Relaxed structures: TaS2

Sheets with different numbers of (0001) layers were taken from layered TaS2, stacked as in the bulk. Each sheet stands free in vacuum, and its atoms and in-plane lattice relaxed.

A sheet of TaS2 (P63/mmc), 1 layer, relaxed in r2SCAN+D3(BJ) (our DFT code):
3
Lattice="3.3708 0 0 -1.6854 2.9192 0 0 0 16.0968" pbc="T T F"
S 0 1.946 6.532
Ta 0 0 8.048
S 1.685 0.973 9.565

A sheet of TaS2 (P63/mmc), 1 layer, relaxed in rVV10 (VASP):
3
Lattice="3.4127 0 0 -1.7064 2.9555 0 0 0 16.0968" pbc="T T F"
S 0 1.97 6.507
Ta 0 0 8.048
S 1.706 0.985 9.59

A sheet of TaS2 (P63/mmc), 2 layers, relaxed in r2SCAN+D3(BJ) (our DFT code):
6
Lattice="3.3432 0 0 -1.6716 2.8953 0 0 0 22.0861" pbc="T T F"
S 0 1.93 6.533
Ta 0 0 8.065
S 1.672 0.965 9.586
S 0 1.93 12.465
Ta 0 0 14.009
S 0 1.93 15.552

A sheet of TaS2 (P63/mmc), 2 layers, relaxed in rVV10 (VASP):
6
Lattice="3.3875 0 0 -1.6937 2.9336 0 0 0 22.0861" pbc="T T F"
S 0 1.956 6.49
Ta 0 0 8.047
S 1.694 0.978 9.593
S 0 1.956 12.457
Ta 0 0 14.027
S 0 1.956 15.596

A sheet of TaS2 (P63/mmc), 3 layers, relaxed in r2SCAN+D3(BJ) (our DFT code):
9
Lattice="3.3496 0 0 -1.6748 2.9008 0 0 0 28.043" pbc="T T F"
S 0 1.934 6.559
Ta 0 0 8.089
S 1.675 0.967 9.606
S 0 1.934 12.482
Ta 0 0 14.021
S 0 1.934 15.561
S 1.675 0.967 18.437
Ta 0 0 19.954
S 0 1.934 21.484

A sheet of TaS2 (P63/mmc), 3 layers, relaxed in rVV10 (VASP):
9
Lattice="3.3948 0 0 -1.6974 2.94 0 0 0 28.043" pbc="T T F"
S 0 1.96 6.5
Ta 0 0 8.054
S 1.697 0.98 9.597
S 0 1.96 12.456
Ta 0 0 14.021
S 0 1.96 15.587
S 1.697 0.98 18.446
Ta 0 0 19.989
S 0 1.96 21.543
